Relaxed structures from a DFT study of an adlayer of acac on Cu(111)

They can include metastable forms and reference structures, such as a clean host or a free molecule. Learned potentials proposed many of the starting structures, and made any amorphous part.

A slab (C20Cu100H28O8), relaxed in rev-vdW-DF2 with the first 50 atoms held:
156
Lattice="12.7551 0 0 -6.3776 11.0463 0 0 0 27.5" pbc="T T F"
Cu 1.275 0.736 6
Cu 3.826 0.736 6
Cu 6.378 0.736 6
Cu 8.929 0.736 6
Cu 11.48 0.736 6
Cu 0 2.946 6
Cu 2.551 2.946 6
Cu 5.102 2.946 6
Cu 7.653 2.946 6
Cu 10.204 2.946 6
Cu -1.276 5.155 6
Cu 1.275 5.155 6
Cu 3.826 5.155 6
Cu 6.378 5.155 6
Cu 8.929 5.155 6
Cu -2.551 7.364 6
Cu 0 7.364 6
Cu 2.551 7.364 6
Cu 5.102 7.364 6
Cu 7.653 7.364 6
Cu -3.827 9.573 6
Cu -1.276 9.573 6
Cu 1.275 9.573 6
Cu 3.826 9.573 6
Cu 6.378 9.573 6
Cu 0 0 8.083
Cu 2.551 0 8.083
Cu 5.102 0 8.083
Cu 7.653 0 8.083
Cu 10.204 0 8.083
Cu -1.276 2.209 8.083
Cu 1.276 2.209 8.083
Cu 3.826 2.209 8.083
Cu 6.378 2.209 8.083
Cu 8.929 2.209 8.083
Cu -2.551 4.418 8.083
Cu 0 4.418 8.083
Cu 2.551 4.418 8.083
Cu 5.102 4.418 8.083
Cu 7.653 4.418 8.083
Cu -3.827 6.628 8.083
Cu -1.276 6.628 8.083
Cu 1.275 6.628 8.083
Cu 3.826 6.628 8.083
Cu 6.378 6.628 8.083
Cu -5.102 8.837 8.083
Cu -2.551 8.837 8.083
Cu 0 8.837 8.083
Cu 2.551 8.837 8.083
Cu 5.102 8.837 8.083
Cu 10.193 1.461 10.132
Cu -1.277 3.681 10.104
Cu 1.266 3.692 10.12
Cu 3.827 3.683 10.137
Cu 6.378 3.676 10.14
Cu 8.923 3.67 10.117
Cu -2.548 5.919 10.131
Cu 0.002 5.913 10.141
Cu 2.552 5.897 10.134
Cu 5.099 5.902 10.137
Cu 7.65 5.914 10.136
Cu 3.831 8.103 10.137
Cu 0.01 1.466 10.155
Cu 2.529 1.464 10.174
Cu 5.101 1.472 10.15
Cu 7.652 1.463 10.156
Cu -3.821 8.113 10.208
Cu -1.281 8.114 10.208
Cu 1.26 8.107 10.181
Cu 6.397 8.112 10.211
Cu -5.111 10.315 10.234
Cu -2.553 10.318 10.184
Cu -0.009 10.316 10.191
Cu 2.534 10.312 10.167
Cu 5.127 10.294 10.162
Cu -1.268 5.098 12.135
Cu 8.936 5.102 12.12
Cu 8.996 0.744 12.231
Cu 3.769 0.833 12.193
Cu 6.386 0.798 12.191
Cu 11.458 0.755 12.168
Cu -0.012 2.984 12.172
Cu 2.515 3.015 12.169
Cu 5.081 3.034 12.189
Cu 7.663 3.005 12.182
Cu 10.236 2.957 12.163
Cu 1.295 5.152 12.192
Cu 3.815 5.176 12.222
Cu 6.356 5.165 12.178
Cu -2.537 7.31 12.246
Cu 2.576 7.348 12.21
Cu 5.071 7.341 12.211
Cu -3.866 9.61 12.247
Cu -1.297 9.613 12.236
Cu 3.827 9.565 12.18
Cu 1.221 0.802 12.327
Cu 0.058 7.304 12.259
Cu 7.617 7.317 12.258
Cu 1.354 9.558 12.251
Cu 6.342 9.581 12.336
O 5.053 1.596 13.838
O 0.098 9.864 13.824
O 7.819 1.627 13.851
O -3.928 7.111 13.941
O -2.686 9.856 13.929
O -1.145 7.112 13.976
O 1.086 0.738 14.328
O 6.21 9.123 14.298
H -0.39 2.99 14.825
C 5.178 2.019 15.05
H 7.251 5.114 14.971
H 0.619 5.495 15.043
C 8.947 6.404 15.008
C 7.677 2.064 15.059
C -1.301 6.43 15.053
C 0.003 9.789 15.107
C 0.142 0.955 15.162
C -2.499 9.739 15.19
H 9.428 3.254 15.273
C 5.582 9.656 15.275
H 3.548 3.324 15.407
H 4.114 8.1 15.406
H 3.125 1.611 15.495
H -4.539 9.18 15.496
H 1.984 10.485 15.511
C 7.672 5.905 15.623
C -2.561 6.083 15.579
H 6.933 6.72 15.633
H 1.791 8.736 15.568
H 9.649 1.558 15.704
C 6.424 2.248 15.663
C -0.01 2.372 15.663
C 5.646 11.011 15.659
C 3.902 2.34 15.77
C 8.946 2.401 15.785
C -0.047 6 15.764
C 1.305 9.685 15.847
C -1.218 9.756 15.786
H 0.971 2.785 15.938
H 0.488 6.893 16.125
C 4.729 8.709 16.089
C -3.708 9.6 16.073
H -4.024 10.597 16.421
H 11.367 0.264 16.478
H -0.706 2.461 16.508
H -2.571 5.503 16.502
H -0.248 5.334 16.613
H 7.814 5.496 16.632
H 5.387 8.013 16.637
H 6.413 2.611 16.691
H 8.781 2.657 16.84
H 4.09 9.225 16.817
H 4.029 2.391 16.859
H -1.18 9.676 16.873
H 1.182 9.728 16.937
H -3.488 8.982 16.955

A slab (C20Cu100H28O8), relaxed in rev-vdW-DF2 with the first 50 atoms held:
156
Lattice="12.7551 0 0 -6.3776 11.0463 0 0 0 27.5" pbc="T T F"
Cu 1.275 0.736 6
Cu 3.826 0.736 6
Cu 6.378 0.736 6
Cu 8.929 0.736 6
Cu 11.48 0.736 6
Cu 0 2.946 6
Cu 2.551 2.946 6
Cu 5.102 2.946 6
Cu 7.653 2.946 6
Cu 10.204 2.946 6
Cu -1.276 5.155 6
Cu 1.275 5.155 6
Cu 3.826 5.155 6
Cu 6.378 5.155 6
Cu 8.929 5.155 6
Cu -2.551 7.364 6
Cu 0 7.364 6
Cu 2.551 7.364 6
Cu 5.102 7.364 6
Cu 7.653 7.364 6
Cu -3.827 9.573 6
Cu -1.276 9.573 6
Cu 1.275 9.573 6
Cu 3.826 9.573 6
Cu 6.378 9.573 6
Cu 0 0 8.083
Cu 2.551 0 8.083
Cu 5.102 0 8.083
Cu 7.653 0 8.083
Cu 10.204 0 8.083
Cu -1.276 2.209 8.083
Cu 1.276 2.209 8.083
Cu 3.826 2.209 8.083
Cu 6.378 2.209 8.083
Cu 8.929 2.209 8.083
Cu -2.551 4.418 8.083
Cu 0 4.418 8.083
Cu 2.551 4.418 8.083
Cu 5.102 4.418 8.083
Cu 7.653 4.418 8.083
Cu -3.827 6.628 8.083
Cu -1.276 6.628 8.083
Cu 1.275 6.628 8.083
Cu 3.826 6.628 8.083
Cu 6.378 6.628 8.083
Cu -5.102 8.837 8.083
Cu -2.551 8.837 8.083
Cu 0 8.837 8.083
Cu 2.551 8.837 8.083
Cu 5.102 8.837 8.083
Cu 2.539 1.494 10.126
Cu 5.102 1.498 10.126
Cu 7.663 1.488 10.131
Cu -1.284 3.688 10.139
Cu -2.555 5.898 10.149
Cu -0.014 5.893 10.145
Cu 2.539 5.893 10.117
Cu 5.092 5.918 10.143
Cu 7.657 5.906 10.138
Cu 3.827 8.112 10.143
Cu -0.014 10.294 10.149
Cu -0.029 1.469 10.152
Cu 10.219 1.459 10.16
Cu 1.29 3.671 10.159
Cu 3.833 3.673 10.178
Cu 6.368 3.672 10.177
Cu 8.904 3.673 10.161
Cu -3.828 8.107 10.194
Cu -1.288 8.101 10.195
Cu 1.244 8.108 10.175
Cu 6.371 8.107 10.188
Cu -5.1 10.298 10.17
Cu -2.549 10.291 10.151
Cu 2.525 10.297 10.169
Cu 5.095 10.32 10.168
Cu 1.276 0.789 12.142
Cu 3.821 0.775 12.086
Cu 6.38 0.76 12.089
Cu 6.344 5.186 12.138
Cu 8.919 0.752 12.179
Cu 10.198 2.94 12.205
Cu -0.009 2.968 12.197
Cu -1.283 5.083 12.203
Cu 1.285 5.147 12.179
Cu 8.915 5.104 12.168
Cu 3.8 5.196 12.153
Cu 0.044 7.329 12.232
Cu 2.519 7.348 12.168
Cu -2.56 7.361 12.204
Cu 7.588 7.379 12.228
Cu -1.291 9.615 12.245
Cu 3.769 9.597 12.185
Cu 6.398 9.629 12.218
Cu 11.455 0.763 12.3
Cu 2.505 2.974 12.298
Cu 5.099 2.971 12.28
Cu 7.68 2.951 12.295
Cu 5.048 7.329 12.256
Cu -3.862 9.645 12.269
Cu 1.28 9.593 12.293
O -1.238 6.752 13.841
O 8.761 6.851 13.845
O 5.04 8.785 13.821
O 3.751 2.87 14.033
O -0.073 9.682 14.012
O 6.529 2.769 14.062
O -2.889 9.709 14.08
O 11.967 0.522 14.264
H 1.952 0.756 14.818
H 7.967 0.549 14.916
H 2.997 7.436 14.902
C 4.556 8.871 15.026
C -2.717 10.545 15.038
C -0.21 10.463 15.032
C 3.904 3.515 15.132
H 2.255 4.842 15.065
C -1.37 6.897 15.118
C -3.855 7.081 15.104
C 6.406 3.402 15.17
H 8.315 4.363 15.185
C 11.465 0.258 15.398
H 4.54 6.76 15.421
H 7.24 8.368 15.414
C 3.88 7.634 15.541
H 0.573 7.69 15.471
C 2.434 0.154 15.612
C -1.447 10.875 15.552
C 5.159 3.755 15.727
H 6.89 6.66 15.69
C 1.066 10.959 15.653
H 1.885 3.289 15.82
C 2.654 4.074 15.754
H 0.405 5.962 15.83
C -2.613 7.022 15.756
C 7.65 7.442 15.85
C 4.605 10.031 15.801
H 10.815 2.231 15.897
C 7.685 3.775 15.874
C -0.098 6.939 15.914
H 1.735 10.11 15.861
H -4.677 10.436 15.912
H 8.251 2.859 16.106
H 4.959 0.528 16.388
C 11.383 1.413 16.372
H 2.665 0.802 16.467
H 7.272 0.487 16.573
H -0.359 1.801 16.559
H 3.559 7.726 16.587
H 5.167 4.291 16.677
H 2.825 4.522 16.741
H 7.519 4.342 16.799
H -2.606 7.19 16.834
H 4.19 9.96 16.808
H 7.818 7.586 16.925
H -0.271 7.167 16.973
H 10.915 1.143 17.327

A slab (C20Cu100H28O8), relaxed in rev-vdW-DF2 with the first 50 atoms held:
156
Lattice="12.7551 0 0 -6.3776 11.0463 0 0 0 27.5" pbc="T T F"
Cu 1.275 0.736 6
Cu 3.826 0.736 6
Cu 6.378 0.736 6
Cu 8.929 0.736 6
Cu 11.48 0.736 6
Cu 0 2.946 6
Cu 2.551 2.946 6
Cu 5.102 2.946 6
Cu 7.653 2.946 6
Cu 10.204 2.946 6
Cu -1.276 5.155 6
Cu 1.275 5.155 6
Cu 3.826 5.155 6
Cu 6.378 5.155 6
Cu 8.929 5.155 6
Cu -2.551 7.364 6
Cu 0 7.364 6
Cu 2.551 7.364 6
Cu 5.102 7.364 6
Cu 7.653 7.364 6
Cu -3.827 9.573 6
Cu -1.276 9.573 6
Cu 1.275 9.573 6
Cu 3.826 9.573 6
Cu 6.378 9.573 6
Cu 0 0 8.083
Cu 2.551 0 8.083
Cu 5.102 0 8.083
Cu 7.653 0 8.083
Cu 10.204 0 8.083
Cu -1.276 2.209 8.083
Cu 1.276 2.209 8.083
Cu 3.826 2.209 8.083
Cu 6.378 2.209 8.083
Cu 8.929 2.209 8.083
Cu -2.551 4.418 8.083
Cu 0 4.418 8.083
Cu 2.551 4.418 8.083
Cu 5.102 4.418 8.083
Cu 7.653 4.418 8.083
Cu -3.827 6.628 8.083
Cu -1.276 6.628 8.083
Cu 1.275 6.628 8.083
Cu 3.826 6.628 8.083
Cu 6.378 6.628 8.083
Cu -5.102 8.837 8.083
Cu -2.551 8.837 8.083
Cu 0 8.837 8.083
Cu 2.551 8.837 8.083
Cu 5.102 8.837 8.083
Cu 5.103 1.475 10.111
Cu 7.65 1.468 10.113
Cu 10.196 1.47 10.108
Cu -1.275 3.691 10.141
Cu 1.272 3.682 10.132
Cu 3.825 3.702 10.149
Cu 6.376 3.713 10.149
Cu 8.931 3.692 10.135
Cu -0.002 5.9 10.144
Cu 3.838 8.098 10.135
Cu -2.532 10.309 10.139
Cu 2.516 10.301 10.148
Cu 5.113 10.305 10.142
Cu 0.006 1.47 10.152
Cu 2.526 1.466 10.155
Cu -2.561 5.896 10.187
Cu 2.573 5.883 10.161
Cu 5.111 5.902 10.226
Cu 7.644 5.894 10.201
Cu -3.815 8.098 10.163
Cu -1.285 8.101 10.205
Cu 1.26 8.112 10.179
Cu 6.388 8.111 10.19
Cu -5.116 10.316 10.179
Cu -0.002 10.292 10.189
Cu 11.433 0.772 12.144
Cu 5.094 2.915 12.144
Cu 7.651 2.887 12.137
Cu -3.796 9.642 12.139
Cu 3.784 9.62 12.131
Cu 3.828 0.796 12.152
Cu 6.384 0.783 12.172
Cu 8.93 0.761 12.181
Cu 10.22 2.913 12.186
Cu 0.003 2.957 12.2
Cu 2.543 2.956 12.196
Cu -1.262 5.074 12.209
Cu 1.297 5.129 12.181
Cu 8.955 5.059 12.237
Cu -2.569 7.366 12.243
Cu 0.084 7.358 12.216
Cu 2.565 7.357 12.167
Cu 5.06 7.402 12.241
Cu 7.642 7.391 12.204
Cu 1.28 0.807 12.295
Cu 3.792 5.137 12.313
Cu 6.366 5.142 12.29
Cu -1.25 9.637 12.258
Cu 1.293 9.601 12.339
Cu 6.378 9.639 12.261
O -1.161 6.75 13.75
O -3.88 7.53 13.904
O 5.609 8.505 13.935
O 7.782 4.877 13.978
O 5.006 5.094 14.078
O -1.902 9.732 14.145
O -5.711 10.904 14.061
O 1.029 9.493 14.347
H -0.38 2.18 14.938
H 9.171 0.278 15.01
H 9.328 2.885 14.976
H 3.328 3.184 14.985
C 7.631 4.171 15.043
C -1.231 6.814 15.044
C 5.092 8.928 15.037
C 12.677 0.081 15.083
H 2.886 0.602 15.088
C 5.13 4.309 15.09
H 3.107 8.171 15.094
C -1.682 10.524 15.124
C -3.689 7.324 15.152
C 0.839 10.459 15.17
H 0.56 5.712 15.412
H 0.72 7.476 15.519
C 6.372 3.89 15.606
H 7.04 6.869 15.632
H 4.352 6.994 15.559
C 5.426 10.162 15.623
C -0.417 10.939 15.578
C -0.016 1.456 15.692
C 8.887 3.629 15.666
C 3.851 3.826 15.719
C -2.432 7.023 15.725
C 4.05 8.046 15.661
C 3.467 0.011 15.816
C 8.445 0.019 15.8
H 9.622 4.442 15.768
C 0.063 6.628 15.775
H 1.027 1.73 15.914
H 3.186 4.682 15.917
C 7.87 7.455 16.051
H 7.539 8.506 16.072
H -3.554 10.216 16.116
H 5.965 0.647 16.366
H 8.217 0.906 16.402
H 2.55 10.313 16.443
H 6.354 3.263 16.497
H 4.901 10.431 16.539
H -0.625 1.545 16.601
H 8.71 3.16 16.642
H 4.017 3.258 16.644
H 3.704 0.626 16.694
H 3.863 8.293 16.715
H -2.393 6.973 16.814
H -0.07 6.579 16.863
H 8.082 7.124 17.076

A slab (C25Cu100H35O10), relaxed in rev-vdW-DF2 with the first 50 atoms held:
170
Lattice="12.7551 0 0 -6.3776 11.0463 0 0 0 27.5" pbc="T T F"
Cu 1.275 0.736 6
Cu 3.826 0.736 6
Cu 6.378 0.736 6
Cu 8.929 0.736 6
Cu 11.48 0.736 6
Cu 0 2.946 6
Cu 2.551 2.946 6
Cu 5.102 2.946 6
Cu 7.653 2.946 6
Cu 10.204 2.946 6
Cu -1.276 5.155 6
Cu 1.275 5.155 6
Cu 3.826 5.155 6
Cu 6.378 5.155 6
Cu 8.929 5.155 6
Cu -2.551 7.364 6
Cu 0 7.364 6
Cu 2.551 7.364 6
Cu 5.102 7.364 6
Cu 7.653 7.364 6
Cu -3.827 9.573 6
Cu -1.276 9.573 6
Cu 1.275 9.573 6
Cu 3.826 9.573 6
Cu 6.378 9.573 6
Cu 0 0 8.083
Cu 2.551 0 8.083
Cu 5.102 0 8.083
Cu 7.653 0 8.083
Cu 10.204 0 8.083
Cu -1.276 2.209 8.083
Cu 1.276 2.209 8.083
Cu 3.826 2.209 8.083
Cu 6.378 2.209 8.083
Cu 8.929 2.209 8.083
Cu -2.551 4.418 8.083
Cu 0 4.418 8.083
Cu 2.551 4.418 8.083
Cu 5.102 4.418 8.083
Cu 7.653 4.418 8.083
Cu -3.827 6.628 8.083
Cu -1.276 6.628 8.083
Cu 1.275 6.628 8.083
Cu 3.826 6.628 8.083
Cu 6.378 6.628 8.083
Cu -5.102 8.837 8.083
Cu -2.551 8.837 8.083
Cu 0 8.837 8.083
Cu 2.551 8.837 8.083
Cu 5.102 8.837 8.083
Cu 2.552 1.452 10.115
Cu 7.671 1.459 10.134
Cu 1.258 3.692 10.113
Cu 3.849 3.696 10.135
Cu 6.379 3.686 10.129
Cu 7.645 5.894 10.134
Cu 2.559 10.311 10.13
Cu 0.004 1.461 10.162
Cu 5.099 1.492 10.163
Cu 10.206 1.486 10.182
Cu -1.292 3.683 10.159
Cu 8.95 3.687 10.17
Cu -2.554 5.91 10.154
Cu -0.017 5.911 10.164
Cu 2.543 5.877 10.162
Cu 5.092 5.905 10.163
Cu -3.83 8.099 10.163
Cu -1.279 8.127 10.223
Cu 1.25 8.094 10.153
Cu 3.826 8.094 10.162
Cu 6.353 8.1 10.219
Cu -5.121 10.288 10.167
Cu -2.543 10.307 10.171
Cu -0.024 10.312 10.158
Cu 5.103 10.298 10.163
Cu 2.556 2.953 12.087
Cu 8.881 0.738 12.206
Cu 1.274 0.752 12.179
Cu 3.883 0.798 12.184
Cu 6.405 0.763 12.19
Cu 11.53 0.756 12.185
Cu 0.014 2.886 12.154
Cu 5.124 2.924 12.23
Cu 7.653 2.926 12.159
Cu 8.89 5.106 12.185
Cu -1.333 5.181 12.156
Cu 1.288 5.174 12.193
Cu 3.757 5.163 12.206
Cu 6.397 5.153 12.158
Cu -2.489 7.434 12.229
Cu 2.501 7.366 12.187
Cu 7.601 7.357 12.198
Cu -3.819 9.535 12.172
Cu 3.778 9.498 12.171
Cu 1.259 9.58 12.162
Cu 10.198 2.952 12.321
Cu 5.054 7.32 12.318
Cu 0.023 7.409 12.308
Cu 6.35 9.549 12.297
Cu -1.252 9.657 12.366
O -0.038 4.347 13.648
O 2.564 0.081 13.702
O -3.684 6.622 13.701
O 3.931 10.97 13.678
O 5.033 4.411 13.775
O -0.909 7.046 14.25
O 6.465 9.509 14.324
O 10.069 3.213 14.403
O 4.352 7.187 14.395
O -1.157 10.04 14.529
H 1.617 2.293 14.84
C 0.114 4.309 14.945
H 2.245 4.277 14.876
C 2.547 0.423 14.961
H 0.462 0.983 15.007
C -3.741 6.581 15.005
H 1.718 10.544 15.045
C 3.807 10.866 14.974
H 8.563 1.197 15.13
H 6.493 2.763 15.14
C 5.053 4.333 15.076
H 1.543 5.865 15.138
H 6.89 6.724 15.117
H 7.544 5.084 15.205
C 1.438 1.34 15.364
H 4.826 2.23 15.373
C 1.442 4.803 15.419
C -1.332 7.13 15.434
C 8.833 0.191 15.491
C 10.567 3.447 15.538
C 7.703 6.12 15.549
C 4.177 6.649 15.524
C 6.027 9.755 15.48
C 5.54 3.031 15.631
C -1.564 10.547 15.607
C -0.86 3.876 15.828
C -2.681 6.904 15.834
C 4.802 10.4 15.819
C 3.542 0.093 15.866
C 4.612 5.348 15.911
H 0.56 7.861 16.142
H 2.878 8.257 16.117
H -4.855 9.081 16.309
H 1.401 1.529 16.445
H 8.624 3.154 16.439
H 1.594 4.683 16.5
C -0.339 7.383 16.547
H 8.765 0.145 16.585
H 7.655 6.146 16.645
C 3.465 7.462 16.592
C 6.877 9.284 16.647
H 0.255 9.975 16.64
H 5.671 3.061 16.722
H 6.171 0.633 16.83
C 9.669 3.258 16.751
C -0.592 10.649 16.775
H 3.39 0.455 16.885
H -0.605 3.937 16.888
H -2.88 6.904 16.907
H 4.574 10.444 16.886
H 4.55 5.112 16.976
H -0.052 6.418 16.994
H 6.455 8.354 17.063
H 2.819 6.829 17.216
H 9.969 2.349 17.298
H 4.203 7.94 17.257
H -0.774 7.996 17.345
H 9.765 4.107 17.444
H 6.892 10.03 17.456
H -1.093 10.437 17.731

A slab (C25Cu100H35O10), relaxed in rev-vdW-DF2 with the first 50 atoms held:
170
Lattice="12.7551 0 0 -6.3776 11.0463 0 0 0 27.5" pbc="T T F"
Cu 1.275 0.736 6
Cu 3.826 0.736 6
Cu 6.378 0.736 6
Cu 8.929 0.736 6
Cu 11.48 0.736 6
Cu 0 2.946 6
Cu 2.551 2.946 6
Cu 5.102 2.946 6
Cu 7.653 2.946 6
Cu 10.204 2.946 6
Cu -1.276 5.155 6
Cu 1.275 5.155 6
Cu 3.826 5.155 6
Cu 6.378 5.155 6
Cu 8.929 5.155 6
Cu -2.551 7.364 6
Cu 0 7.364 6
Cu 2.551 7.364 6
Cu 5.102 7.364 6
Cu 7.653 7.364 6
Cu -3.827 9.573 6
Cu -1.276 9.573 6
Cu 1.275 9.573 6
Cu 3.826 9.573 6
Cu 6.378 9.573 6
Cu 0 0 8.083
Cu 2.551 0 8.083
Cu 5.102 0 8.083
Cu 7.653 0 8.083
Cu 10.204 0 8.083
Cu -1.276 2.209 8.083
Cu 1.276 2.209 8.083
Cu 3.826 2.209 8.083
Cu 6.378 2.209 8.083
Cu 8.929 2.209 8.083
Cu -2.551 4.418 8.083
Cu 0 4.418 8.083
Cu 2.551 4.418 8.083
Cu 5.102 4.418 8.083
Cu 7.653 4.418 8.083
Cu -3.827 6.628 8.083
Cu -1.276 6.628 8.083
Cu 1.275 6.628 8.083
Cu 3.826 6.628 8.083
Cu 6.378 6.628 8.083
Cu -5.102 8.837 8.083
Cu -2.551 8.837 8.083
Cu 0 8.837 8.083
Cu 2.551 8.837 8.083
Cu 5.102 8.837 8.083
Cu 2.541 1.452 10.131
Cu 7.637 1.474 10.132
Cu 1.259 3.691 10.121
Cu -2.552 5.89 10.145
Cu -3.822 8.104 10.139
Cu 3.824 8.1 10.135
Cu -2.568 10.314 10.139
Cu -0.009 10.335 10.134
Cu 2.562 10.296 10.126
Cu -0.003 1.484 10.159
Cu 5.09 1.478 10.179
Cu 10.2 1.502 10.158
Cu -1.298 3.691 10.183
Cu 3.836 3.706 10.165
Cu 6.369 3.696 10.166
Cu 8.929 3.675 10.176
Cu -0.02 5.903 10.176
Cu 2.557 5.886 10.165
Cu 5.098 5.881 10.21
Cu 7.636 5.879 10.151
Cu -1.271 8.086 10.174
Cu 1.253 8.091 10.156
Cu 6.351 8.121 10.17
Cu -5.125 10.3 10.169
Cu 5.107 10.296 10.184
Cu 2.543 2.928 12.109
Cu 2.498 7.38 12.146
Cu 7.631 7.39 12.132
Cu 3.838 0.747 12.209
Cu 6.377 0.694 12.244
Cu 8.93 0.704 12.153
Cu 11.45 0.73 12.191
Cu 1.215 0.763 12.189
Cu -0.013 2.892 12.203
Cu 7.679 2.928 12.158
Cu 5.046 2.966 12.203
Cu 8.876 5.131 12.163
Cu -1.307 5.169 12.199
Cu 1.312 5.177 12.153
Cu -2.559 7.421 12.205
Cu 5.134 7.36 12.198
Cu -3.831 9.526 12.188
Cu -1.265 9.588 12.165
Cu 1.253 9.609 12.156
Cu 3.801 9.602 12.218
Cu 10.18 2.911 12.334
Cu 6.384 5.149 12.304
Cu 3.802 5.154 12.324
Cu 0.002 7.395 12.324
Cu 6.378 9.593 12.363
O 2.547 0.014 13.745
O 0.138 4.386 13.675
O -2.767 5.98 13.708
O 3.74 7.915 13.729
O 6.459 2.321 13.769
O 6.566 5.307 14.322
O 10.083 3.124 14.419
O 3.567 4.949 14.351
O 0.069 7.258 14.394
O 6.397 9.624 14.459
C 2.618 0.09 15.044
C 6.822 2.332 15.022
H 1.483 2.501 14.97
C 0.324 4.274 14.966
C -2.962 6.1 14.994
H -4.109 7.887 14.954
C 3.394 7.949 14.984
H 2 9.522 14.952
H 8.375 0.913 15.142
H 3.937 1.775 15.108
H -0.254 2.216 15.056
H -2.373 8.149 15.127
H 4.72 0.199 15.236
H 6.768 0.184 15.153
H 3.676 10.062 15.153
C 0.55 2.869 15.433
C 7.353 1.029 15.544
C 6.683 4.829 15.484
C 3.479 5.461 15.502
C 0.152 6.731 15.536
C -3.203 7.503 15.459
C 2.951 9.295 15.468
C 3.842 0.776 15.568
C 10.016 3.649 15.563
C 6.845 9.916 15.603
C 6.81 3.454 15.84
C 0.326 5.348 15.837
C 3.368 6.844 15.825
C 9.811 5.027 15.868
C -4.71 10.619 15.911
H 7.137 6.771 16.277
H 10.368 1.701 16.429
H 0.002 8.701 16.406
H 0.626 2.776 16.525
H 2.696 3.727 16.505
H -3.331 7.586 16.547
H 7.397 0.99 16.641
C 6.698 5.83 16.623
H 5.43 8.595 16.556
H 2.791 9.338 16.554
H 3.853 0.866 16.662
H 4.436 3.947 16.677
C 3.474 4.482 16.662
C 0.03 7.656 16.737
C 10.179 2.729 16.764
C 6.014 9.489 16.802
H 7.041 3.269 16.891
H 0.436 5.106 16.897
H 9.71 5.267 16.929
H 5.662 6.05 16.922
H 3.154 7.061 16.873
H -4.506 10.76 16.974
H 5.311 10.298 17.064
H -0.895 7.428 17.291
H 9.274 2.747 17.39
H -1.738 3.068 17.394
H 0.87 7.511 17.434
H 7.241 5.457 17.502
H 3.315 4.971 17.633
H 6.641 9.296 17.684
